Relaxed crystal structures

NaRu2As2 (I4/mmm), no spin, relaxed in r2SCAN:
{"group": "I4/mmm", "cell": {"a": 4.149, "c": 10.411}, "sites": [["Na", "2a", 0, 0, 0], ["Ru", "4d", 0, 0.5, 0.25], ["As", "4e", 0, 0, 0.3668]]}

EuRu2Ge2 (Fddd), relaxed in r2SCAN:
{"group": "Fddd", "origin": 2, "cell": {"a": 5.928, "b": 10.335, "c": 12.988}, "sites": [["Eu", "8a", 0.125, 0.125, 0.125], ["Ru", "16g", 0.125, 0.125, 0.5071], ["Ge", "16f", 0.125, 0.4431, 0.125]]}
